Relaxed structures: P63/mmc Cd(0001) on Pbcn Mo2C(010)

10 cells of Cd(0001) on 3 of Mo2C(010), with [1-100] along [001]; the film is strained by +0.9% and −5.0% in the plane and +4.6% along its normal. The learned potential PET-MAD placed the film on the substrate, for up to three pairs of terminations. DFT then relaxed up to 6 Å on each side of the interface, with the rest of the substrate held and the rest of the film rigid, and the same atoms of each slab alone.

The interface (C24Cd50Mo48), relaxed in r2SCAN+rVV10:
122
Lattice="0 5.2073 0 -14.1628 0 0 0 0 38.4" pbc="T T F"
C -11.803 1.304 6.966
C -7.083 1.304 6.966
C -2.362 1.304 6.966
Mo -10.823 3.021 7.188
Mo -6.102 3.021 7.188
Mo -1.382 3.021 7.188
Mo -12.772 4.79 7.189
Mo -8.051 4.79 7.189
Mo -3.33 4.79 7.189
C -14.161 3.905 8.496
C -9.44 3.905 8.496
C -4.719 3.905 8.496
Mo -10.652 0.409 8.56
Mo -5.931 0.409 8.56
Mo -1.21 0.409 8.56
Mo -12.954 2.192 8.561
Mo -8.233 2.192 8.561
Mo -3.513 2.192 8.561
C -9.443 1.301 10.042
C -4.722 1.301 10.042
C -0.001 1.301 10.042
Mo -10.64 3.012 10.014
Mo -5.919 3.012 10.014
Mo -1.198 3.012 10.014
Mo -12.967 4.797 10.017
Mo -8.246 4.797 10.017
Mo -3.526 4.797 10.017
Mo -10.597 0.409 11.56
Mo -5.876 0.409 11.56
Mo -1.155 0.409 11.56
Mo -13.008 2.193 11.561
Mo -8.287 2.193 11.561
Mo -3.566 2.193 11.561
C -11.802 3.904 11.553
C -7.081 3.904 11.553
C -2.36 3.904 11.553
C -11.8 1.302 13.042
C -7.088 1.296 13.04
C -2.363 1.3 13.033
Mo -10.604 3.011 13.047
Mo -5.89 3.004 13.039
Mo -1.161 3.009 13.037
Mo -12.999 4.803 13.038
Mo -8.286 4.795 13.046
Mo -3.566 4.798 13.036
C -14.159 3.908 14.527
C -4.734 3.898 14.529
Mo -10.657 0.409 14.609
Mo -5.947 0.403 14.609
Mo -1.219 0.415 14.585
Mo -12.945 2.196 14.606
Mo -8.231 2.186 14.611
Mo -3.513 2.182 14.588
C -9.444 3.901 14.552
Mo -10.639 3.025 16.045
Mo -5.897 3.019 16.039
Mo -1.183 3.034 16.009
Mo -13.003 4.786 16.041
Mo -8.258 4.775 16.047
Mo -3.547 4.777 16.004
C -14.16 1.315 16.099
C -9.447 1.298 16.128
C -4.749 1.28 16.104
Mo -1.349 0.448 17.443
Mo -3.392 2.154 17.433
Mo -10.793 0.433 17.501
Mo -8.098 2.145 17.5
Mo -12.888 2.162 17.548
Mo -6.017 0.437 17.573
C -11.838 3.898 17.566
C -7.048 3.896 17.57
C -2.373 3.906 17.57
Cd -10.437 2.84 19.194
Cd -13.403 4.928 19.215
Cd -8.464 4.88 19.192
Cd -5.492 2.832 19.264
Cd -1.235 2.766 19.316
Cd -3.526 5.115 19.33
Cd -10.92 0.206 20.6
Cd -8.022 2.226 20.643
Cd -12.929 2.404 20.64
Cd -5.996 0.102 20.683
Cd -1.447 0.79 21.567
Cd -2.942 3.431 21.791
Cd -11.485 3.611 22.936
Cd -4.012 0.946 23.022
Cd -5.553 3.511 23.025
Cd -13.053 0.945 23.133
Cd -0.37 3.612 23.137
Cd -8.549 3.671 23.139
Cd -7.052 0.99 23.212
Cd -9.987 1.073 23.153
Cd -11.386 0.087 25.863
Cd -8.554 0.087 25.863
Cd -5.721 0.087 25.863
Cd -2.889 0.087 25.863
Cd -0.056 0.087 25.863
Cd -12.803 2.691 25.863
Cd -9.97 2.691 25.863
Cd -7.138 2.691 25.863
Cd -4.305 2.691 25.863
Cd -1.473 2.691 25.863
Cd -12.802 0.95 28.762
Cd -9.969 0.95 28.762
Cd -7.137 0.95 28.762
Cd -4.304 0.95 28.762
Cd -1.472 0.95 28.762
Cd -11.386 3.554 28.762
Cd -8.553 3.554 28.762
Cd -5.72 3.554 28.762
Cd -2.888 3.554 28.762
Cd -0.055 3.554 28.762
Cd -11.385 0.086 31.662
Cd -8.553 0.086 31.662
Cd -5.72 0.086 31.662
Cd -2.888 0.086 31.662
Cd -0.055 0.086 31.662
Cd -12.802 2.69 31.662
Cd -9.969 2.69 31.662
Cd -7.136 2.69 31.662
Cd -4.304 2.69 31.662
Cd -1.471 2.69 31.662

The strained slab of P63/mmc Cd(0001) alone (Cd50), relaxed in r2SCAN+rVV10:
50
Lattice="0 5.2073 0 -14.1628 0 0 0 0 25.6" pbc="T T F"
Cd -11.49 0.082 7.022
Cd -8.657 0.082 7.022
Cd -5.825 0.082 7.022
Cd -2.992 0.082 7.022
Cd -0.16 0.082 7.022
Cd -12.906 2.685 7.022
Cd -10.074 2.685 7.022
Cd -7.241 2.685 7.022
Cd -4.409 2.685 7.022
Cd -1.576 2.685 7.022
Cd -12.901 0.897 9.919
Cd -10.068 0.897 9.919
Cd -7.236 0.897 9.919
Cd -4.403 0.897 9.919
Cd -1.57 0.897 9.919
Cd -11.484 3.501 9.919
Cd -8.652 3.501 9.919
Cd -5.819 3.501 9.919
Cd -2.987 3.501 9.919
Cd -0.154 3.501 9.919
Cd -11.479 0.082 12.779
Cd -8.646 0.082 12.779
Cd -5.814 0.082 12.779
Cd -2.981 0.082 12.779
Cd -0.148 0.082 12.779
Cd -12.895 2.686 12.779
Cd -10.062 2.686 12.779
Cd -7.23 2.686 12.779
Cd -4.397 2.686 12.779
Cd -1.565 2.686 12.779
Cd -12.894 0.945 15.678
Cd -10.061 0.945 15.678
Cd -7.229 0.945 15.678
Cd -4.396 0.945 15.678
Cd -1.564 0.945 15.678
Cd -11.478 3.549 15.678
Cd -8.645 3.549 15.678
Cd -5.813 3.549 15.678
Cd -2.98 3.549 15.678
Cd -0.147 3.549 15.678
Cd -11.477 0.081 18.578
Cd -8.645 0.081 18.578
Cd -5.812 0.081 18.578
Cd -2.98 0.081 18.578
Cd -0.147 0.081 18.578
Cd -12.894 2.685 18.578
Cd -10.061 2.685 18.578
Cd -7.229 2.685 18.578
Cd -4.396 2.685 18.578
Cd -1.563 2.685 18.578

The interface (C24Cd50Mo48), relaxed in r2SCAN+rVV10:
122
Lattice="0 5.2073 0 -14.1628 0 0 0 0 38.4" pbc="T T F"
C -11.804 3.9 6.894
C -7.083 3.9 6.894
C -2.362 3.9 6.894
Mo -10.554 0.239 7.227
Mo -5.833 0.239 7.227
Mo -1.112 0.239 7.227
Mo -13.056 2.352 7.229
Mo -8.335 2.352 7.229
Mo -3.614 2.352 7.229
C -11.803 1.297 8.425
C -7.082 1.297 8.425
C -2.361 1.297 8.425
Mo -10.54 3.008 8.441
Mo -5.819 3.008 8.441
Mo -1.098 3.008 8.441
Mo -13.065 4.793 8.441
Mo -8.344 4.793 8.441
Mo -3.623 4.793 8.441
Mo -10.654 0.425 10.017
Mo -5.933 0.425 10.017
Mo -1.212 0.425 10.017
Mo -12.952 2.175 10.016
Mo -8.231 2.175 10.016
Mo -3.511 2.175 10.016
C -9.442 3.903 10.025
C -4.721 3.903 10.025
C 0 3.903 10.025
C -9.442 1.301 11.485
C -4.721 1.301 11.485
C 0 1.301 11.485
Mo -10.65 3.016 11.482
Mo -5.929 3.016 11.482
Mo -1.208 3.016 11.482
Mo -12.957 4.793 11.486
Mo -8.236 4.793 11.486
Mo -3.515 4.793 11.486
Mo -10.604 0.428 13.029
Mo -5.874 0.421 13.025
Mo -1.151 0.422 13.036
Mo -13.013 2.182 13.035
Mo -8.289 2.18 13.025
Mo -3.559 2.174 13.029
C -11.806 3.905 13.037
C -7.081 3.904 13.025
C -2.357 3.906 13.037
Mo -5.843 3.018 14.45
Mo -8.319 4.793 14.448
C -11.812 1.305 14.52
C -7.08 1.301 14.517
C -2.352 1.299 14.521
Mo -10.554 3.028 14.461
Mo -1.131 3.035 14.496
Mo -13.034 4.779 14.493
Mo -3.609 4.783 14.461
Mo -10.683 0.418 16.047
Mo -3.48 2.184 16.048
Mo -5.996 0.386 16.078
Mo -1.224 0.414 16.064
Mo -12.938 2.192 16.065
Mo -8.166 2.216 16.077
C -9.39 3.941 16.054
C -4.772 3.869 16.055
C 0.001 3.907 16.105
Mo -10.667 2.922 17.255
Mo -3.495 4.888 17.257
Mo -5.953 2.859 17.393
Mo -1.209 2.909 17.424
Mo -12.949 4.905 17.422
Mo -8.209 4.95 17.391
C -9.452 1.335 17.545
C -4.717 1.264 17.547
C -14.161 1.302 17.573
Cd -1.562 0.18 19.241
Cd -12.595 2.455 19.244
Cd -3.502 2.642 19.241
Cd -8.668 2.713 19.325
Cd -10.656 5.15 19.25
Cd -5.429 5.075 19.365
Cd -7.988 0.066 20.462
Cd -6.136 2.512 20.497
Cd -0.939 2.746 20.54
Cd -13.219 5.133 20.571
Cd -4.121 1.118 21.993
Cd -9.944 1.442 21.971
Cd -11.242 3.969 22.653
Cd -2.804 3.785 22.768
Cd -1.414 1.169 23.014
Cd -7.019 1.263 23.133
Cd -12.578 1.353 23.146
Cd -8.477 3.854 23.073
Cd -5.563 3.896 23.112
Cd -14.087 3.86 23.158
Cd -14.108 0.395 25.819
Cd -11.275 0.395 25.819
Cd -8.443 0.395 25.819
Cd -5.61 0.395 25.819
Cd -2.777 0.395 25.819
Cd -12.692 2.998 25.819
Cd -9.859 2.998 25.819
Cd -7.026 2.998 25.819
Cd -4.194 2.998 25.819
Cd -1.361 2.998 25.819
Cd -12.69 1.257 28.718
Cd -9.858 1.257 28.718
Cd -7.025 1.257 28.718
Cd -4.193 1.257 28.718
Cd -1.36 1.257 28.718
Cd -14.107 3.861 28.718
Cd -11.274 3.861 28.718
Cd -8.442 3.861 28.718
Cd -5.609 3.861 28.718
Cd -2.776 3.861 28.718
Cd -14.107 0.394 31.618
Cd -11.274 0.394 31.618
Cd -8.441 0.394 31.618
Cd -5.609 0.394 31.618
Cd -2.776 0.394 31.618
Cd -12.69 2.997 31.618
Cd -9.858 2.997 31.618
Cd -7.025 2.997 31.618
Cd -4.193 2.997 31.618
Cd -1.36 2.997 31.618
